Relaxed structures from a DFT study of an O vacancy holding one H in amorphous InGaZnO4 (cooled at 270 K/ps)

They can include metastable forms and reference structures, such as a clean host or a free molecule. Learned potentials proposed many of the starting structures, and made any amorphous part.

A periodic cell (Ga24HIn24O95Zn24, charge +1), relaxed in HSE06:
168
Lattice="12.9558 0 0 0 12.9558 0 0 0 12.9558" pbc="T T T"
O 4.555 4.37 0.111
O 9.451 6.791 0.333
Ga 10.148 5.105 0.373
Zn 4.674 11.823 0.382
O 10.665 1.39 0.608
Zn 4.475 2.161 0.642
Zn 7.585 3.406 0.752
Ga 5.333 5.947 0.834
Ga 1.936 10.715 0.916
O 11.731 4.506 1.087
O 3.934 7.106 1.088
O 7.846 12.733 1.061
O 2.58 1.56 1.231
O 5.658 10.275 1.159
Zn 12.389 0.131 1.254
O 9.338 3.786 1.338
O 9.707 9.732 1.371
O 1.809 4.293 1.495
In 0.371 5.75 1.466
O 12.27 7.617 1.458
O 4.923 0.298 1.634
O 0.429 11.41 1.606
Ga 10.956 2.858 1.82
Zn 9.487 7.896 1.829
O 6.169 2.601 1.857
In 11.719 10.262 1.94
O 12.651 1.903 2.061
Ga 1.353 2.629 2.134
Zn 8.951 11.431 2.081
Ga 6.604 0.746 2.169
O 2.944 10.072 2.324
O 6.087 5.397 2.443
O 10.775 12.114 2.406
Zn 3.509 8.234 2.549
Zn 3.364 0.69 2.91
Ga 5.883 10.236 2.975
O 7.655 10.646 3.344
Ga 5.898 3.712 3.386
H 2.765 7.124 3.528
O 9.853 7.204 3.495
O 10.444 2.415 3.555
O 0.281 5.94 3.572
Zn 10.868 0.551 3.67
Zn 6.318 6.816 3.668
In 11.903 7.453 3.696
O 5.266 8.483 3.66
O 12.264 9.472 3.753
O 7.25 0.56 3.86
O 1.815 2.296 3.894
O 4.872 11.416 3.948
Ga 3.04 10.908 4.008
O 2.155 12.475 3.982
O 4.531 1.591 4.23
O 7.467 3.365 4.295
Zn 2.001 5.998 4.415
O 4.578 4.205 4.557
Ga 8.202 1.745 5.01
Ga 3.26 2.849 4.97
Ga 8.286 11.255 4.951
O 7.4 6.566 5.143
O 9.43 12.813 5.111
Zn 11.223 3.071 5.172
O 2.907 9.624 5.224
In 5.521 0.055 5.263
In 1.164 0.684 5.368
O 12.026 0.879 5.391
In 9.171 7.699 5.402
Ga 4.326 8.554 5.408
O 9.274 9.83 5.543
O 2.3 4.52 5.601
Zn 12.334 9.611 5.644
In 8.217 4.648 5.69
O 11.38 7.763 5.818
O 9.45 2.754 6.067
O 3.414 7.084 6.113
Zn 4.191 5.306 6.189
O 7.038 11.667 6.217
O 6.929 1.434 6.446
O 2.603 1.753 6.379
O 12.122 4.273 6.359
O 9.772 5.816 6.39
O 5.623 9.281 6.442
Ga 10.832 12.794 6.366
Ga 11.61 6.169 6.825
O 11.448 11.13 6.769
Ga 0.953 4.509 6.864
O 4.373 12.384 6.89
O 0.72 9.385 6.983
O 0.523 6.319 7.099
In 1.941 7.875 7.531
O 8.502 8.138 7.514
O 1.004 12.615 7.475
O 7.428 4.533 7.567
In 9.786 9.9 7.554
O 4.867 4.344 7.685
Ga 6.686 8.385 7.66
In 7.766 12.797 7.734
O 9.85 0.526 7.832
Zn 10.399 2.513 7.893
In 4.786 10.656 7.911
In 6.24 2.647 8.017
In 3.023 0.549 8.078
O 5.591 7.007 8.111
Zn 8.887 6.033 8.206
O 1.754 3.723 8.269
In 0.043 10.652 8.387
O 3.383 9.262 8.648
O 12.192 2.107 8.68
O 10.815 6.438 8.742
Ga 6.262 5.39 8.844
O 11.289 9.405 8.836
Ga 0.123 0.547 8.857
O 4.363 1.979 8.937
O 8.797 11.202 8.917
O 6.346 9.625 9.02
O 9.73 3.832 9.101
In 3.562 3.997 9.249
O 6.958 0.893 9.253
O 2.22 6.954 9.44
O 3.986 11.984 9.538
O 11.981 12.194 9.62
O 7.721 6.252 9.725
In 4.269 7.587 9.665
O 1.664 1.024 9.801
O 6.548 3.601 9.883
Ga 10.937 4.944 9.921
Ga 10.987 7.962 9.854
In 9.998 12.715 9.872
In 0.744 3.069 9.97
O 12.7 4.859 10.094
Zn 7.912 9.765 10.105
O 4.808 5.583 10.17
O 1.033 10.51 10.206
In 5.206 0.628 10.431
Ga 1.043 6.096 10.591
In 3.008 10.468 10.658
In 8.468 3.362 10.769
O 2.276 4.46 10.827
O 12.458 7.418 10.786
O 9.414 8.389 10.785
O 10.168 1.559 10.928
O 4.197 8.817 11.407
Zn 12.709 11.312 11.418
Zn 5.642 4.351 11.467
O 9.97 4.894 11.479
In 8.108 6.625 11.696
O 3.985 1.624 11.801
O 5.849 12.175 11.803
O 9.143 12.173 11.772
Zn 11.883 1.669 11.958
O 0.605 2.556 11.963
In 1.996 0.906 12.109
O 7.63 9.905 12.054
O 0.047 0.008 12.311
O 7.79 2.014 12.257
O 7.389 4.684 12.254
Zn 9.716 9.618 12.343
Ga 7.445 11.703 12.435
O 1.38 6.462 12.466
O 11.659 10.038 12.494
Ga 9.217 0.946 12.557
Zn 2.936 7.783 12.597
In 12.852 8.312 12.55
O 2.862 11.731 12.564
Zn 2.593 4.463 12.703
Zn 5.868 8.978 12.694
O 6.396 7.15 12.816
O 1.698 9.261 12.782

A periodic cell (Ga24HIn24O95Zn24, charge +1), relaxed in r2SCAN:
168
Lattice="12.9558 0 0 0 12.9558 0 0 0 12.9558" pbc="T T T"
O 4.51 4.41 0.171
O 9.397 6.79 0.346
Zn 4.584 11.951 0.334
Ga 10.085 5.099 0.388
O 10.56 1.412 0.624
Zn 4.441 2.196 0.661
Zn 7.522 3.44 0.735
O 6.009 10.653 0.946
Ga 1.933 10.796 0.853
Ga 5.229 6.009 0.971
O 7.882 12.845 1.088
Zn 12.301 0.121 1.23
O 2.526 1.502 1.231
O 11.674 4.532 1.167
O 3.65 6.95 1.347
O 9.261 3.81 1.393
In 0.332 5.79 1.371
O 9.745 9.749 1.383
O 12.16 7.72 1.455
O 0.448 11.444 1.616
O 4.889 0.352 1.663
O 1.827 4.26 1.705
Zn 9.759 7.875 1.826
O 6.133 2.64 1.865
Ga 10.854 2.853 1.856
In 11.765 10.233 1.96
O 3.26 10.336 2.021
Zn 9.05 11.516 2.037
O 12.549 1.886 2.105
Ga 1.28 2.519 2.138
Ga 6.59 0.796 2.179
O 10.853 12.135 2.417
O 6.075 5.469 2.521
Zn 3.75 8.429 2.565
O 5.745 8.525 2.713
Ga 6.113 10.3 2.794
Zn 3.344 0.65 2.952
Ga 5.825 3.794 3.348
O 7.82 10.758 3.311
O 0.788 6.194 3.368
O 10.122 7.137 3.498
O 10.35 2.402 3.606
Zn 2.316 5.047 3.644
Zn 10.892 0.559 3.69
Zn 5.821 6.915 3.832
In 12.193 7.461 3.769
O 12.381 9.514 3.793
O 7.231 0.575 3.869
O 1.784 2.116 3.888
Ga 3.251 10.792 3.868
O 5.044 11.337 3.917
O 2.283 12.307 4.086
O 4.203 4.206 4.178
O 4.511 1.548 4.318
O 7.309 3.385 4.396
O 3.153 9.037 4.382
Ga 8.172 1.738 5.005
Ga 3.191 2.711 5.024
O 7.486 6.572 5.014
Ga 8.344 11.282 4.956
O 9.44 12.849 5.129
Zn 11.247 2.995 5.205
In 9.342 7.749 5.312
In 5.542 12.941 5.268
In 1.166 0.507 5.413
O 12.029 0.884 5.413
O 2.216 4.401 5.539
Ga 4.339 8.045 5.463
O 9.372 9.853 5.511
In 8.351 4.573 5.695
Zn 12.384 9.669 5.674
H 6.97 6.683 5.828
O 11.518 7.768 5.849
O 9.434 2.732 6.092
Zn 3.982 5.314 6.114
O 7.074 11.606 6.242
O 12.116 4.3 6.271
O 2.508 1.697 6.441
O 9.778 5.886 6.374
O 5.412 9.254 6.425
Ga 10.822 12.809 6.405
O 6.923 1.407 6.463
O 3.225 7.04 6.546
Ga 0.933 4.526 6.849
O 11.461 11.143 6.787
O 4.287 12.355 6.834
Ga 11.585 6.155 6.888
O 0.882 9.512 6.924
O 0.419 6.254 7.363
O 8.429 8.158 7.412
O 7.408 4.708 7.511
O 0.967 12.588 7.524
O 4.82 4.354 7.569
Ga 6.618 8.515 7.641
In 9.79 9.893 7.562
In 1.765 7.858 7.733
In 7.742 12.783 7.775
O 9.838 0.515 7.871
In 4.705 10.674 7.92
Zn 10.348 2.466 7.96
In 6.219 2.697 7.975
In 3.01 0.541 8.133
Zn 8.816 6.174 8.2
O 5.612 7.088 8.167
O 1.728 3.738 8.274
In 0.049 10.666 8.396
O 12.16 2.134 8.685
O 10.735 6.428 8.774
O 3.338 9.322 8.788
O 11.353 9.305 8.75
Ga 0.064 0.561 8.879
O 4.357 2.004 8.93
Ga 6.248 5.449 8.855
O 8.805 11.176 8.935
O 6.343 9.752 8.989
O 9.663 3.824 9.085
In 3.547 4.022 9.222
O 7.004 0.978 9.271
O 3.961 12.053 9.542
O 2.158 7.045 9.646
O 11.928 12.194 9.627
In 4.238 7.622 9.731
O 1.606 1.042 9.835
O 6.496 3.673 9.844
O 7.697 6.305 9.769
Ga 10.868 4.922 9.936
Ga 10.97 7.95 9.878
In 0.72 3.085 9.999
In 9.929 12.688 9.96
O 12.638 4.85 10.139
O 4.755 5.594 10.145
Zn 7.893 9.78 10.112
O 0.981 10.485 10.245
In 5.236 0.714 10.457
Ga 0.989 6.063 10.665
In 2.989 10.485 10.67
In 8.412 3.337 10.768
O 12.412 7.381 10.842
O 9.42 8.427 10.779
O 2.252 4.447 10.87
O 10.069 1.548 10.971
Zn 12.672 11.373 11.403
Zn 5.589 4.432 11.499
O 9.955 4.796 11.516
O 4.172 8.831 11.53
O 3.954 1.701 11.814
In 8.007 6.699 11.753
O 5.838 12.233 11.781
O 9.049 12.097 11.856
Zn 11.783 1.729 11.986
O 0.527 2.609 12.03
O 7.614 9.807 12.022
In 1.945 0.944 12.098
O 7.351 4.713 12.243
O 12.917 0.061 12.31
O 7.675 2.027 12.259
Zn 9.679 9.702 12.342
O 1.364 6.407 12.541
In 12.815 8.4 12.531
O 11.626 10.112 12.464
O 2.801 11.817 12.463
Ga 9.064 0.899 12.628
Ga 7.299 11.572 12.608
Zn 2.939 7.797 12.737
Zn 2.579 4.485 12.767
O 6.177 7.14 12.783
Zn 5.865 9.018 12.79
O 1.684 9.264 12.82

A periodic cell (Ga24HIn24O95Zn24, charge +1), relaxed in HSE06:
168
Lattice="12.9558 0 0 0 12.9558 0 0 0 12.9558" pbc="T T T"
O 4.502 4.426 0.165
O 9.383 6.779 0.35
Zn 4.585 11.965 0.334
Ga 10.087 5.097 0.385
O 10.571 1.413 0.609
Zn 4.439 2.179 0.664
Zn 7.539 3.435 0.734
O 6.006 10.66 0.948
Ga 1.93 10.778 0.852
Ga 5.224 6.019 0.968
O 11.678 4.531 1.144
O 7.879 12.854 1.084
Zn 12.319 0.117 1.233
O 2.534 1.497 1.227
O 3.662 6.973 1.343
O 9.276 3.809 1.39
In 0.326 5.78 1.366
O 12.162 7.692 1.443
O 9.763 9.757 1.387
O 0.441 11.421 1.608
O 4.899 0.357 1.673
O 1.819 4.259 1.71
Ga 10.874 2.851 1.837
Zn 9.736 7.88 1.819
O 6.144 2.643 1.87
O 3.242 10.329 2.035
In 11.757 10.251 1.986
Zn 9.052 11.53 2.036
O 12.57 1.891 2.066
Ga 1.296 2.514 2.132
Ga 6.597 0.802 2.187
O 10.857 12.146 2.418
O 6.068 5.474 2.513
Zn 3.764 8.434 2.583
O 5.753 8.54 2.731
Ga 6.115 10.311 2.794
Zn 3.342 0.638 2.963
Ga 5.833 3.81 3.342
O 7.817 10.783 3.314
O 0.756 6.183 3.359
O 10.12 7.165 3.495
O 10.395 2.417 3.587
Zn 2.282 5.025 3.644
Zn 10.87 0.564 3.705
In 12.181 7.46 3.747
Zn 5.839 6.919 3.835
O 12.377 9.502 3.791
O 7.231 0.603 3.882
O 1.789 2.109 3.882
Ga 3.247 10.785 3.876
O 5.037 11.339 3.917
O 2.271 12.293 4.101
O 4.211 4.174 4.18
O 4.5 1.511 4.342
O 7.302 3.421 4.414
O 3.157 9.038 4.401
Ga 8.124 1.775 5.027
Ga 3.193 2.696 5.02
O 7.513 6.585 5.015
Ga 8.354 11.277 4.962
O 9.458 12.822 5.126
Zn 11.243 3.006 5.198
In 9.356 7.747 5.313
In 5.54 12.924 5.277
In 1.165 0.498 5.416
O 12.038 0.859 5.421
O 2.223 4.399 5.531
Ga 4.335 8.038 5.483
O 9.352 9.836 5.534
In 8.347 4.587 5.722
Zn 12.391 9.646 5.679
H 6.987 6.707 5.816
O 11.526 7.752 5.83
O 9.424 2.739 6.077
Zn 4.006 5.317 6.088
O 7.087 11.635 6.236
O 12.122 4.311 6.256
O 2.498 1.687 6.436
O 9.783 5.895 6.37
O 5.4 9.254 6.444
Ga 10.826 12.789 6.403
O 6.91 1.427 6.482
O 3.236 7.035 6.586
Ga 0.935 4.534 6.832
O 11.457 11.125 6.792
Ga 11.586 6.152 6.879
O 0.874 9.492 6.948
O 4.303 12.354 6.856
O 0.415 6.253 7.357
O 8.422 8.167 7.429
O 7.414 4.755 7.521
O 0.971 12.575 7.52
O 4.828 4.351 7.566
In 9.792 9.886 7.571
In 1.758 7.842 7.733
Ga 6.614 8.536 7.654
In 7.745 12.791 7.775
O 9.836 0.505 7.862
In 4.694 10.669 7.929
Zn 10.35 2.446 7.98
In 6.186 2.687 7.995
In 3.008 0.539 8.123
Zn 8.807 6.216 8.208
O 5.629 7.119 8.231
O 1.723 3.75 8.259
In 0.045 10.655 8.399
O 12.176 2.119 8.673
O 10.73 6.426 8.783
O 3.346 9.322 8.802
O 11.349 9.294 8.751
Ga 0.079 0.55 8.871
O 4.332 2.011 8.934
Ga 6.251 5.456 8.865
O 8.824 11.187 8.924
O 6.365 9.81 8.963
O 9.67 3.8 9.108
O 6.944 0.953 9.246
In 3.536 4.029 9.196
O 3.944 12.049 9.542
O 11.939 12.188 9.616
O 2.133 7.056 9.65
In 4.207 7.61 9.734
O 1.614 1.042 9.816
O 6.498 3.674 9.835
O 7.707 6.279 9.802
Ga 10.864 4.922 9.938
Ga 10.966 7.949 9.888
In 0.723 3.085 9.974
In 9.95 12.67 9.951
O 12.632 4.841 10.141
O 4.738 5.584 10.13
Zn 7.892 9.808 10.115
O 0.991 10.491 10.232
In 5.204 0.688 10.443
Ga 0.98 6.054 10.667
In 2.986 10.481 10.663
In 8.399 3.381 10.769
O 2.25 4.445 10.843
O 9.42 8.439 10.782
O 12.398 7.372 10.866
O 10.103 1.509 10.953
Zn 12.686 11.366 11.402
Zn 5.581 4.447 11.493
O 9.95 4.803 11.515
O 4.155 8.825 11.521
O 3.954 1.668 11.818
In 7.998 6.694 11.769
O 9.043 12.101 11.846
O 5.837 12.251 11.784
Zn 11.806 1.704 11.979
O 0.545 2.59 11.989
O 7.609 9.831 12.022
In 1.951 0.942 12.086
O 7.723 2.049 12.242
O 7.337 4.715 12.248
O 12.951 0.048 12.314
Zn 9.678 9.723 12.34
O 11.625 10.112 12.45
O 1.371 6.372 12.543
In 12.788 8.402 12.542
O 2.802 11.792 12.465
Ga 9.092 0.904 12.595
Ga 7.293 11.592 12.61
Zn 2.919 7.798 12.739
Zn 2.578 4.51 12.75
O 6.182 7.148 12.787
Zn 5.864 9.028 12.777
O 1.654 9.247 12.833

A periodic cell (Ga24HIn24O95Zn24, charge +1), relaxed in r2SCAN:
168
Lattice="12.9558 0 0 0 12.9558 0 0 0 12.9558" pbc="T T T"
O 4.55 4.462 0.167
Ga 10.084 5.133 0.437
O 9.385 6.822 0.407
Zn 4.575 11.914 0.454
O 10.508 1.4 0.602
Zn 4.442 2.179 0.685
Zn 7.522 3.442 0.658
Ga 1.943 10.815 0.801
O 6.062 10.609 0.947
Ga 5.272 6.067 0.952
O 11.654 4.47 1.131
O 7.887 12.848 1.063
Zn 12.321 0.044 1.223
O 2.536 1.461 1.324
In 0.359 5.714 1.329
O 3.743 7.075 1.289
O 9.676 9.78 1.312
O 9.22 3.824 1.391
O 12.32 7.669 1.432
O 1.739 4.166 1.464
O 0.462 11.366 1.628
O 4.919 0.395 1.717
O 6.165 2.669 1.848
Ga 10.796 2.824 1.84
Zn 9.379 7.986 1.876
In 11.742 10.17 1.891
O 3.34 10.47 1.941
Zn 9.074 11.562 2.015
O 12.486 1.804 2.092
Ga 1.213 2.499 2.07
Ga 6.643 0.819 2.163
O 10.885 12.102 2.407
O 6.13 5.562 2.508
Zn 3.831 8.524 2.516
O 5.8 8.569 2.845
Ga 6.151 10.346 2.817
Zn 3.438 0.853 3.053
Ga 6.079 3.881 3.284
O 7.856 10.812 3.299
O 0.324 5.846 3.418
O 9.929 7.17 3.44
O 10.285 2.359 3.607
Zn 10.987 0.56 3.652
In 11.994 7.401 3.65
O 12.285 9.441 3.734
Ga 3.25 10.943 3.79
O 7.235 0.641 3.864
O 1.478 2.461 3.94
H 3.999 4.903 3.92
O 5.061 11.418 3.901
Zn 6.015 6.972 3.968
O 2.304 12.481 4.053
Zn 0.988 4.327 4.252
O 3.108 9.173 4.28
O 7.471 3.411 4.357
O 4.591 4.291 4.378
O 4.43 1.68 4.54
Ga 8.301 1.772 4.964
Ga 8.377 11.29 4.955
O 9.456 12.873 5.115
Zn 11.214 3.019 5.207
O 7.448 6.602 5.199
In 5.579 0.041 5.278
In 1.186 0.738 5.349
In 9.222 7.71 5.314
Ga 4.227 8.13 5.346
O 12.029 0.938 5.407
O 9.365 9.832 5.49
Ga 3.531 2.975 5.637
O 2.315 4.475 5.642
Zn 12.346 9.609 5.61
In 8.218 4.686 5.777
O 11.447 7.726 5.777
O 12.315 4.385 6.015
O 9.476 2.799 6.137
O 7.08 11.571 6.227
O 6.998 1.385 6.423
Zn 4.453 5.687 6.447
O 5.401 9.216 6.359
Ga 10.843 12.832 6.385
O 9.78 5.838 6.504
O 3.182 7.139 6.515
O 2.484 1.728 6.566
O 11.45 11.151 6.732
Ga 11.613 6.164 6.814
O 0.824 9.492 6.88
O 4.351 12.338 6.862
Ga 1.036 4.627 6.955
O 4.51 3.86 7.133
Ga 6.584 8.277 7.424
O 7.199 4.424 7.528
O 0.39 6.288 7.454
O 8.44 8.202 7.451
In 9.786 9.924 7.528
O 0.937 12.613 7.522
In 7.76 12.775 7.733
In 1.759 7.917 7.776
O 9.843 0.491 7.872
O 5.602 6.767 7.889
In 4.767 10.611 7.9
Zn 10.312 2.466 7.983
In 6.198 2.578 7.972
In 2.99 0.439 8.157
Zn 8.947 6.39 8.238
In 0.037 10.713 8.325
O 1.702 3.739 8.351
O 12.147 2.164 8.696
O 3.33 9.306 8.736
O 11.333 9.372 8.748
O 10.815 6.461 8.822
Ga 0.046 0.582 8.884
Ga 6.428 5.362 8.948
O 8.713 11.125 8.922
O 4.35 1.931 8.973
O 6.202 9.304 8.985
O 9.684 3.85 9.128
In 3.571 3.928 9.179
O 6.98 0.907 9.261
O 4.006 11.986 9.548
O 2.269 6.99 9.602
In 4.358 7.636 9.609
O 11.901 12.205 9.624
O 7.742 6.379 9.719
O 1.597 1.024 9.853
O 6.478 3.6 9.877
Ga 11.053 8 9.88
In 9.89 12.636 9.946
Ga 10.889 4.962 9.976
O 4.798 5.531 9.991
Zn 7.826 9.621 10.001
In 0.704 3.075 10.058
O 0.992 10.513 10.166
O 12.65 4.854 10.268
In 5.226 0.677 10.5
Ga 1.063 6.067 10.639
O 12.556 7.473 10.749
In 2.98 10.444 10.667
In 8.442 3.307 10.768
O 9.459 8.385 10.769
O 2.304 4.413 10.85
O 10.041 1.516 10.95
O 4.225 8.797 11.446
Zn 12.669 11.326 11.359
Zn 5.561 4.393 11.486
O 9.918 4.915 11.533
In 8.092 6.677 11.745
O 3.939 1.735 11.839
O 7.585 9.792 11.913
O 9.045 12.058 11.851
O 5.804 12.243 11.861
Zn 11.762 1.655 11.997
In 1.947 0.909 12.105
O 0.51 2.536 12.058
O 7.647 2.005 12.226
O 7.353 4.712 12.167
Zn 9.681 9.694 12.281
O 12.91 12.949 12.314
O 2.823 11.851 12.437
O 1.4 6.459 12.5
In 12.914 8.364 12.52
O 11.655 10.051 12.463
Ga 9.032 0.87 12.606
Zn 2.981 7.781 12.649
Ga 7.293 11.529 12.585
Zn 2.616 4.392 12.722
O 6.254 7.149 12.746
Zn 5.872 9.017 12.688
O 1.773 9.318 12.698

A periodic cell (Ga24HIn24O95Zn24, charge +1), relaxed in HSE06:
168
Lattice="12.9558 0 0 0 12.9558 0 0 0 12.9558" pbc="T T T"
O 4.543 4.489 0.15
Ga 10.08 5.113 0.411
O 9.387 6.8 0.391
Zn 4.58 11.924 0.454
O 10.52 1.388 0.591
Zn 7.543 3.429 0.645
Zn 4.453 2.131 0.676
Ga 1.947 10.797 0.812
Ga 5.27 6.07 0.965
O 6.046 10.604 0.959
O 11.659 4.464 1.082
O 7.89 12.841 1.061
Zn 12.327 0.025 1.222
O 2.561 1.444 1.284
In 0.331 5.712 1.307
O 3.754 7.089 1.292
O 9.706 9.766 1.335
O 9.24 3.81 1.377
O 12.314 7.658 1.43
O 1.723 4.172 1.482
O 0.451 11.338 1.617
O 4.927 0.384 1.742
O 6.189 2.645 1.825
Ga 10.83 2.821 1.809
Zn 9.425 7.951 1.863
In 11.74 10.176 1.935
O 12.514 1.799 2.033
Ga 1.233 2.469 2.01
O 3.313 10.44 1.974
Zn 9.076 11.551 2.02
Ga 6.652 0.804 2.174
O 10.885 12.103 2.42
O 6.116 5.555 2.52
Zn 3.834 8.509 2.551
Ga 6.144 10.334 2.829
O 5.786 8.568 2.913
Zn 3.427 0.855 3.077
Ga 6.054 3.86 3.249
O 7.844 10.829 3.308
O 0.341 5.837 3.389
O 9.98 7.186 3.447
O 10.363 2.401 3.575
Zn 10.949 0.571 3.668
In 12.03 7.39 3.665
O 12.321 9.42 3.745
Ga 3.244 10.92 3.812
O 7.235 0.653 3.881
O 1.554 2.422 3.871
O 5.051 11.402 3.916
Zn 1.285 4.37 4.032
H 4.109 4.99 3.992
Zn 5.989 6.944 4.018
O 4.415 4.085 4.114
O 2.293 12.455 4.064
O 3.108 9.152 4.319
O 7.423 3.434 4.377
O 4.43 1.611 4.593
Ga 8.22 1.802 5.009
Ga 8.391 11.29 4.96
O 9.472 12.86 5.114
Zn 11.194 3.071 5.183
O 7.502 6.608 5.162
In 5.575 0.002 5.296
In 1.191 0.754 5.315
In 9.244 7.714 5.306
O 12.047 0.914 5.402
Ga 4.198 8.114 5.412
O 9.367 9.827 5.504
Ga 3.534 2.973 5.612
O 2.295 4.463 5.623
Zn 12.349 9.595 5.627
In 8.201 4.711 5.783
O 11.451 7.706 5.775
O 9.444 2.811 6.111
O 12.213 4.382 6.134
O 7.105 11.594 6.232
O 6.974 1.387 6.449
O 5.372 9.229 6.388
Ga 10.853 12.827 6.38
Zn 4.547 5.762 6.479
O 9.746 5.867 6.53
O 2.461 1.737 6.551
O 3.187 7.15 6.634
O 11.45 11.147 6.745
Ga 11.587 6.149 6.833
Ga 0.989 4.621 6.896
O 0.816 9.487 6.911
O 4.352 12.331 6.888
O 4.502 3.894 7.08
O 0.377 6.29 7.434
O 7.141 4.448 7.507
O 8.431 8.243 7.465
Ga 6.583 8.359 7.47
In 9.798 9.93 7.535
O 0.948 12.599 7.54
In 7.771 12.789 7.739
In 1.706 7.901 7.798
O 9.849 0.499 7.859
In 4.738 10.618 7.927
Zn 10.331 2.473 7.969
In 6.173 2.594 7.973
O 5.633 6.84 7.965
In 2.982 0.451 8.135
O 1.671 3.776 8.323
Zn 8.94 6.461 8.253
In 0.039 10.717 8.337
O 12.156 2.148 8.706
O 10.806 6.468 8.842
O 3.332 9.308 8.768
O 11.335 9.364 8.752
Ga 0.064 0.577 8.886
O 8.752 11.158 8.913
O 4.331 1.959 8.951
Ga 6.434 5.372 8.962
O 6.24 9.439 8.974
O 9.682 3.83 9.13
In 3.534 3.939 9.123
O 6.924 0.896 9.234
O 2.212 7.022 9.637
In 4.286 7.604 9.602
O 3.972 11.997 9.556
O 11.916 12.203 9.624
O 7.753 6.364 9.745
O 1.612 1.038 9.837
O 6.494 3.608 9.866
O 4.77 5.505 9.949
Ga 11.044 8.008 9.901
In 9.92 12.643 9.937
In 0.706 3.083 10.035
Ga 10.876 4.957 9.969
Zn 7.844 9.688 10.02
O 0.996 10.504 10.169
O 12.631 4.842 10.275
In 5.199 0.655 10.472
Ga 1.036 6.052 10.658
In 2.975 10.436 10.668
In 8.439 3.324 10.762
O 2.297 4.416 10.829
O 12.514 7.448 10.805
O 9.452 8.407 10.777
O 10.069 1.495 10.94
O 4.213 8.774 11.432
Zn 12.678 11.319 11.365
Zn 5.549 4.393 11.472
O 9.903 4.895 11.52
O 3.953 1.702 11.825
In 8.074 6.669 11.761
O 9.04 12.064 11.834
O 7.584 9.817 11.931
O 5.806 12.262 11.863
Zn 11.79 1.637 11.996
O 0.537 2.521 12.023
In 1.962 0.9 12.076
O 7.69 2.012 12.206
O 7.339 4.71 12.165
Zn 9.684 9.71 12.296
O 12.946 12.941 12.315
O 2.827 11.822 12.445
O 1.402 6.427 12.511
In 12.896 8.378 12.539
O 11.653 10.055 12.462
Ga 9.058 0.867 12.58
Ga 7.286 11.549 12.592
Zn 2.613 4.432 12.72
Zn 2.967 7.778 12.66
Zn 5.871 9.021 12.674
O 1.755 9.302 12.713
O 6.264 7.154 12.768
